Relaxed structures from a DFT study of cyclo[C(CH(CH3)2)CHCHC(CH3)(O)CHCH] adsorbed on Ru(10-15)

They can include metastable forms and reference structures, such as a clean host or a free molecule. Learned potentials proposed many of the starting structures, and made any amorphous part.

A slab (C10H14ORu100), relaxed in rev-vdW-DF2 with the first 50 atoms held:
125
Lattice="14.2115 0 0 -6.4626 11.9131 0 0 0 25" pbc="T T F"
Ru 7.378 0.919 6
Ru 6.086 3.301 6
Ru 4.793 5.684 6
Ru 3.501 8.067 6
Ru 2.208 10.449 6
Ru 0.273 0.148 6.134
Ru -1.02 2.53 6.134
Ru -2.312 4.913 6.134
Ru -3.605 7.296 6.134
Ru -4.897 9.678 6.134
Ru 4.793 1.058 6.803
Ru 3.501 3.441 6.803
Ru 2.208 5.824 6.803
Ru 0.916 8.206 6.803
Ru -0.377 10.589 6.803
Ru 11.899 0.287 6.937
Ru 10.607 2.67 6.937
Ru 9.314 5.053 6.937
Ru 8.022 7.435 6.937
Ru 6.729 9.818 6.937
Ru 2.208 1.198 7.607
Ru 0.916 3.581 7.607
Ru -0.377 5.963 7.607
Ru -1.669 8.346 7.607
Ru -2.962 10.729 7.607
Ru 9.314 0.427 7.741
Ru 8.022 2.81 7.741
Ru 6.729 5.192 7.741
Ru 5.437 7.575 7.741
Ru 4.144 9.957 7.741
Ru -0.377 1.338 8.411
Ru -1.669 3.72 8.411
Ru -2.962 6.103 8.411
Ru -4.254 8.485 8.411
Ru -5.547 10.868 8.411
Ru 6.729 0.567 8.544
Ru 5.437 2.949 8.544
Ru 4.144 5.332 8.544
Ru 2.852 7.714 8.544
Ru 1.559 10.097 8.544
Ru 11.25 1.477 9.214
Ru 9.957 3.86 9.214
Ru 8.665 6.242 9.214
Ru 7.372 8.625 9.214
Ru 6.08 11.008 9.214
Ru 4.144 0.706 9.348
Ru 2.852 3.089 9.348
Ru 1.559 5.471 9.348
Ru 0.267 7.854 9.348
Ru -1.026 10.237 9.348
Ru 8.673 1.622 10.014
Ru 7.38 4.003 10.013
Ru 6.099 6.396 10.015
Ru 4.788 8.765 10.004
Ru 3.494 11.154 10.011
Ru 1.564 0.853 10.118
Ru 0.276 3.233 10.117
Ru -1.013 5.617 10.111
Ru -2.312 8 10.121
Ru -3.599 10.381 10.124
Ru 6.079 1.758 10.797
Ru 4.792 4.141 10.811
Ru 3.485 6.527 10.798
Ru 2.185 8.903 10.799
Ru 0.909 11.291 10.8
Ru 11.875 3.362 10.943
Ru 10.587 5.734 10.935
Ru 9.292 8.126 10.934
Ru 8.019 10.51 10.937
Ru 13.182 0.971 10.953
Ru 3.476 1.892 11.64
Ru 0.889 6.656 11.647
Ru -1.692 11.418 11.645
Ru 10.582 1.123 11.733
Ru 9.288 3.498 11.746
Ru 2.179 4.27 11.652
Ru 8.014 5.865 11.736
Ru -0.403 9.025 11.655
Ru 5.412 10.666 11.693
Ru 6.683 8.256 11.802
Ru 0.883 2.058 12.33
Ru -0.421 4.397 12.332
Ru -1.715 6.777 12.33
Ru -2.989 9.168 12.335
Ru -4.265 11.579 12.326
Ru 7.97 1.236 12.478
Ru 6.681 3.619 12.477
Ru 5.381 5.977 12.47
Ru 4.104 8.388 12.494
Ru 2.777 10.781 12.468
Ru 12.591 2.227 13.087
Ru 11.291 4.586 13.093
Ru 10.006 6.945 13.08
Ru 8.745 9.359 13.115
Ru 5.485 1.43 13.235
Ru 4.177 3.8 13.244
Ru 2.871 6.167 13.239
Ru 1.606 8.573 13.239
Ru 0.303 10.959 13.237
Ru 7.39 11.715 13.155
O 5.81 8.26 13.735
H 4.853 10.787 14.389
C 5.932 10.608 14.498
H 2.762 0.719 14.664
C 6.261 9.149 14.797
C 7.755 8.956 14.963
C 6.669 11.635 15.177
C 8.589 10.082 15.258
H 8.048 7.977 15.362
C -6.142 11.44 15.365
H 12.648 0.638 15.538
H -4.633 9.894 15.684
C 2.61 0.593 15.753
H 0.699 1.564 15.82
H 4.412 8.828 15.888
C 1.123 0.584 16.103
C 5.494 8.706 16.05
H -3.343 11.58 16.062
H 3.116 1.434 16.253
H 5.702 7.646 16.26
H 5.797 9.313 16.916
C 0.929 0.394 17.62
H -0.135 0.435 17.896
H -5.134 11.334 17.945
H 1.46 1.182 18.175

A slab (C10H14ORu100), relaxed in rev-vdW-DF2 with the first 50 atoms held:
125
Lattice="14.2115 0 0 -6.4626 11.9131 0 0 0 25" pbc="T T F"
Ru 7.378 0.919 6
Ru 6.086 3.301 6
Ru 4.793 5.684 6
Ru 3.501 8.067 6
Ru 2.208 10.449 6
Ru 0.273 0.148 6.134
Ru -1.02 2.53 6.134
Ru -2.312 4.913 6.134
Ru -3.605 7.296 6.134
Ru -4.897 9.678 6.134
Ru 4.793 1.058 6.803
Ru 3.501 3.441 6.803
Ru 2.208 5.824 6.803
Ru 0.916 8.206 6.803
Ru -0.377 10.589 6.803
Ru 11.899 0.287 6.937
Ru 10.607 2.67 6.937
Ru 9.314 5.053 6.937
Ru 8.022 7.435 6.937
Ru 6.729 9.818 6.937
Ru 2.208 1.198 7.607
Ru 0.916 3.581 7.607
Ru -0.377 5.963 7.607
Ru -1.669 8.346 7.607
Ru -2.962 10.729 7.607
Ru 9.314 0.427 7.741
Ru 8.022 2.81 7.741
Ru 6.729 5.192 7.741
Ru 5.437 7.575 7.741
Ru 4.144 9.957 7.741
Ru -0.377 1.338 8.411
Ru -1.669 3.72 8.411
Ru -2.962 6.103 8.411
Ru -4.254 8.485 8.411
Ru -5.547 10.868 8.411
Ru 6.729 0.567 8.544
Ru 5.437 2.949 8.544
Ru 4.144 5.332 8.544
Ru 2.852 7.714 8.544
Ru 1.559 10.097 8.544
Ru 11.25 1.477 9.214
Ru 9.957 3.86 9.214
Ru 8.665 6.242 9.214
Ru 7.372 8.625 9.214
Ru 6.08 11.008 9.214
Ru 4.144 0.706 9.348
Ru 2.852 3.089 9.348
Ru 1.559 5.471 9.348
Ru 0.267 7.854 9.348
Ru -1.026 10.237 9.348
Ru 8.677 1.619 10.04
Ru 7.376 4.001 10.005
Ru 6.09 6.388 10.009
Ru 4.79 8.769 10.006
Ru 3.505 11.159 10.041
Ru 1.567 0.848 10.113
Ru 0.278 3.233 10.112
Ru -1.019 5.614 10.114
Ru -2.309 7.997 10.114
Ru -3.602 10.38 10.114
Ru 6.056 1.759 10.793
Ru 4.783 4.148 10.799
Ru 3.499 6.517 10.799
Ru 2.193 8.885 10.793
Ru 0.902 11.284 10.776
Ru 13.183 0.978 10.936
Ru 11.883 3.367 10.939
Ru 10.587 5.747 10.93
Ru 9.296 8.126 10.933
Ru 8.006 10.505 10.928
Ru -0.406 9.025 11.637
Ru -1.704 11.418 11.638
Ru 3.479 1.885 11.653
Ru 9.285 3.527 11.718
Ru 2.183 4.269 11.651
Ru 8.001 5.879 11.744
Ru 0.89 6.654 11.656
Ru 6.705 8.266 11.742
Ru 5.434 10.628 11.722
Ru 10.543 1.098 11.788
Ru 0.876 2.031 12.34
Ru -0.411 4.393 12.34
Ru -1.714 6.776 12.336
Ru -2.999 9.167 12.326
Ru -4.304 11.552 12.334
Ru 7.967 1.271 12.515
Ru 6.664 3.648 12.462
Ru 5.392 6.01 12.475
Ru 4.109 8.365 12.461
Ru 2.828 10.755 12.528
Ru 12.634 2.219 13.098
Ru 11.301 4.622 13.086
Ru 9.994 6.969 13.083
Ru 8.705 9.347 13.082
Ru 7.451 11.716 13.084
Ru 5.417 1.462 13.243
Ru 4.187 3.817 13.232
Ru 2.899 6.193 13.232
Ru 1.595 8.507 13.241
Ru 0.235 10.921 13.246
O 10.916 1.382 13.809
C 3.445 11.242 14.541
C 8.647 1.498 14.552
C 9.999 0.83 14.778
H 8.648 2.567 14.799
H 4.372 10.702 14.769
C 7.451 0.778 14.922
C 2.219 10.567 14.88
H -1.834 10.841 15.227
C 0.986 11.27 15.208
H 6.614 1.38 15.322
H 2.306 9.53 15.261
H 0.114 9.571 16.13
C 10.559 1.146 16.166
C -1.381 11.104 16.197
H 4.968 0.279 16.342
H 11.551 0.684 16.29
H 10.656 2.235 16.296
C 0.083 10.667 16.282
H 9.886 0.755 16.944
H -1.968 10.61 16.986
C 0.667 10.972 17.673
H 1.708 10.626 17.756
H 7.112 0.143 17.869
H 0.078 10.475 18.457

A slab (C10H14ORu100), relaxed in rev-vdW-DF2 with the first 50 atoms held:
125
Lattice="14.2115 0 0 -6.4626 11.9131 0 0 0 25" pbc="T T F"
Ru 7.378 0.919 6
Ru 6.086 3.301 6
Ru 4.793 5.684 6
Ru 3.501 8.067 6
Ru 2.208 10.449 6
Ru 0.273 0.148 6.134
Ru -1.02 2.53 6.134
Ru -2.312 4.913 6.134
Ru -3.605 7.296 6.134
Ru -4.897 9.678 6.134
Ru 4.793 1.058 6.803
Ru 3.501 3.441 6.803
Ru 2.208 5.824 6.803
Ru 0.916 8.206 6.803
Ru -0.377 10.589 6.803
Ru 11.899 0.287 6.937
Ru 10.607 2.67 6.937
Ru 9.314 5.053 6.937
Ru 8.022 7.435 6.937
Ru 6.729 9.818 6.937
Ru 2.208 1.198 7.607
Ru 0.916 3.581 7.607
Ru -0.377 5.963 7.607
Ru -1.669 8.346 7.607
Ru -2.962 10.729 7.607
Ru 9.314 0.427 7.741
Ru 8.022 2.81 7.741
Ru 6.729 5.192 7.741
Ru 5.437 7.575 7.741
Ru 4.144 9.957 7.741
Ru -0.377 1.338 8.411
Ru -1.669 3.72 8.411
Ru -2.962 6.103 8.411
Ru -4.254 8.485 8.411
Ru -5.547 10.868 8.411
Ru 6.729 0.567 8.544
Ru 5.437 2.949 8.544
Ru 4.144 5.332 8.544
Ru 2.852 7.714 8.544
Ru 1.559 10.097 8.544
Ru 11.25 1.477 9.214
Ru 9.957 3.86 9.214
Ru 8.665 6.242 9.214
Ru 7.372 8.625 9.214
Ru 6.08 11.008 9.214
Ru 4.144 0.706 9.348
Ru 2.852 3.089 9.348
Ru 1.559 5.471 9.348
Ru 0.267 7.854 9.348
Ru -1.026 10.237 9.348
Ru 8.677 1.621 10.008
Ru 7.378 4.003 10.016
Ru 6.086 6.384 10.001
Ru 4.787 8.763 10.017
Ru 3.503 11.154 10.01
Ru 1.571 0.855 10.116
Ru 0.275 3.234 10.114
Ru -1.024 5.61 10.11
Ru -2.307 7.994 10.108
Ru -3.596 10.384 10.114
Ru 6.082 1.755 10.797
Ru 4.785 4.136 10.793
Ru 3.493 6.519 10.77
Ru 2.202 8.9 10.802
Ru 0.904 11.295 10.799
Ru 13.174 0.977 10.934
Ru 11.883 3.361 10.934
Ru 10.583 5.743 10.934
Ru 9.293 8.128 10.936
Ru 8.003 10.505 10.937
Ru 3.472 1.887 11.643
Ru 2.185 4.256 11.641
Ru 0.853 6.66 11.63
Ru 10.589 1.118 11.738
Ru 9.288 3.496 11.748
Ru 8.009 5.879 11.731
Ru 6.73 8.274 11.702
Ru -0.403 9.033 11.653
Ru 5.424 10.657 11.719
Ru -1.693 11.422 11.653
Ru 0.869 2.018 12.333
Ru -0.419 4.402 12.332
Ru -1.718 6.779 12.333
Ru -2.987 9.167 12.324
Ru -4.292 11.555 12.33
Ru 7.975 1.249 12.471
Ru 6.689 3.608 12.465
Ru 5.399 5.999 12.539
Ru 4.102 8.399 12.519
Ru 2.798 10.785 12.474
Ru 12.585 2.199 13.084
Ru 11.287 4.582 13.084
Ru 9.997 6.973 13.084
Ru 8.748 9.367 13.093
Ru 7.423 11.733 13.089
Ru 5.497 1.403 13.232
Ru 2.785 6.193 13.245
Ru 1.535 8.587 13.244
Ru 0.298 10.967 13.227
Ru 4.138 3.786 13.271
H 6.711 8.064 14.276
C 5.744 7.546 14.384
H 3.595 11.182 14.419
C 5.782 6.146 14.671
C 4.596 8.406 14.652
H 5.781 10.17 14.755
H 6.779 5.722 14.852
C 3.372 7.68 15.01
O 4.503 4.146 15.125
C 3.37 6.268 15.276
C 4.949 9.725 15.348
H 2.531 8.278 15.41
C 3.841 10.762 15.425
C 4.676 5.517 15.512
H 2.513 5.871 15.84
H 2.912 10.38 15.874
H 4.168 11.635 16.011
H 6.323 8.723 16.738
C 5.486 9.435 16.763
C 5.052 5.506 16.999
H 5.987 4.945 17.141
H 5.842 10.363 17.235
H 5.189 6.53 17.375
H 4.694 9.013 17.403
H 4.258 5.015 17.579

A slab (C10H14ORu100), relaxed in rev-vdW-DF2 with the first 50 atoms held:
125
Lattice="14.2115 0 0 -6.4626 11.9131 0 0 0 25" pbc="T T F"
Ru 7.378 0.919 6
Ru 6.086 3.301 6
Ru 4.793 5.684 6
Ru 3.501 8.067 6
Ru 2.208 10.449 6
Ru 0.273 0.148 6.134
Ru -1.02 2.53 6.134
Ru -2.312 4.913 6.134
Ru -3.605 7.296 6.134
Ru -4.897 9.678 6.134
Ru 4.793 1.058 6.803
Ru 3.501 3.441 6.803
Ru 2.208 5.824 6.803
Ru 0.916 8.206 6.803
Ru -0.377 10.589 6.803
Ru 11.899 0.287 6.937
Ru 10.607 2.67 6.937
Ru 9.314 5.053 6.937
Ru 8.022 7.435 6.937
Ru 6.729 9.818 6.937
Ru 2.208 1.198 7.607
Ru 0.916 3.581 7.607
Ru -0.377 5.963 7.607
Ru -1.669 8.346 7.607
Ru -2.962 10.729 7.607
Ru 9.314 0.427 7.741
Ru 8.022 2.81 7.741
Ru 6.729 5.192 7.741
Ru 5.437 7.575 7.741
Ru 4.144 9.957 7.741
Ru -0.377 1.338 8.411
Ru -1.669 3.72 8.411
Ru -2.962 6.103 8.411
Ru -4.254 8.485 8.411
Ru -5.547 10.868 8.411
Ru 6.729 0.567 8.544
Ru 5.437 2.949 8.544
Ru 4.144 5.332 8.544
Ru 2.852 7.714 8.544
Ru 1.559 10.097 8.544
Ru 11.25 1.477 9.214
Ru 9.957 3.86 9.214
Ru 8.665 6.242 9.214
Ru 7.372 8.625 9.214
Ru 6.08 11.008 9.214
Ru 4.144 0.706 9.348
Ru 2.852 3.089 9.348
Ru 1.559 5.471 9.348
Ru 0.267 7.854 9.348
Ru -1.026 10.237 9.348
Ru 8.674 1.621 10.013
Ru 7.381 4.004 10.012
Ru 6.101 6.396 10.021
Ru 4.779 8.762 9.994
Ru 3.518 11.154 10.023
Ru 1.57 0.853 10.116
Ru 0.274 3.235 10.116
Ru -1.014 5.618 10.109
Ru -2.31 7.998 10.117
Ru -3.6 10.381 10.119
Ru 6.079 1.758 10.794
Ru 4.787 4.135 10.795
Ru 3.482 6.521 10.804
Ru 2.194 8.898 10.803
Ru 0.905 11.29 10.795
Ru 11.872 3.364 10.937
Ru 10.585 5.735 10.934
Ru 9.291 8.132 10.942
Ru 8.039 10.529 10.94
Ru 13.172 0.969 10.958
Ru 3.481 1.894 11.641
Ru 2.178 4.271 11.65
Ru 0.885 6.649 11.644
Ru -1.689 11.418 11.641
Ru 10.584 1.12 11.738
Ru 9.287 3.495 11.747
Ru 8.002 5.878 11.739
Ru -0.407 9.028 11.651
Ru 6.718 8.244 11.771
Ru 5.411 10.659 11.772
Ru 0.889 2.064 12.325
Ru -0.425 4.404 12.328
Ru -1.717 6.78 12.328
Ru -2.967 9.162 12.329
Ru -4.225 11.588 12.318
Ru 7.967 1.239 12.476
Ru 6.678 3.623 12.475
Ru 5.38 5.96 12.469
Ru 4.036 8.359 12.525
Ru 2.758 10.795 12.471
Ru 12.586 2.244 13.083
Ru 11.289 4.589 13.09
Ru 10.018 6.948 13.081
Ru 8.738 9.361 13.107
Ru 7.43 11.776 13.14
Ru 5.482 1.432 13.235
Ru 4.184 3.803 13.24
Ru 2.884 6.176 13.239
Ru 1.581 8.579 13.238
Ru 0.297 10.961 13.24
O 5.699 9.224 13.386
C 6.245 9.577 14.783
C 6.249 11.084 14.825
H 1.503 2.012 14.895
C 7.627 8.983 14.891
H 5.255 11.532 14.927
H -3.546 11.807 15.019
H 7.648 7.929 15.188
C 8.759 9.801 15.241
C 7.363 11.824 15.342
C -5.56 11.237 15.374
H 5.222 7.866 15.634
H 4.251 9.368 15.606
H 13.68 0.926 15.715
H -4.57 9.318 15.666
C 2.138 0.11 15.784
C 1.936 1.622 15.833
C 5.261 8.959 15.763
H 2.905 2.124 15.977
H 1.277 1.92 16.665
H 5.582 9.186 16.792
H -3.503 10.461 17.112
C -3.781 11.524 17.136
H 3.58 0.184 17.407
H -4.53 11.666 17.93
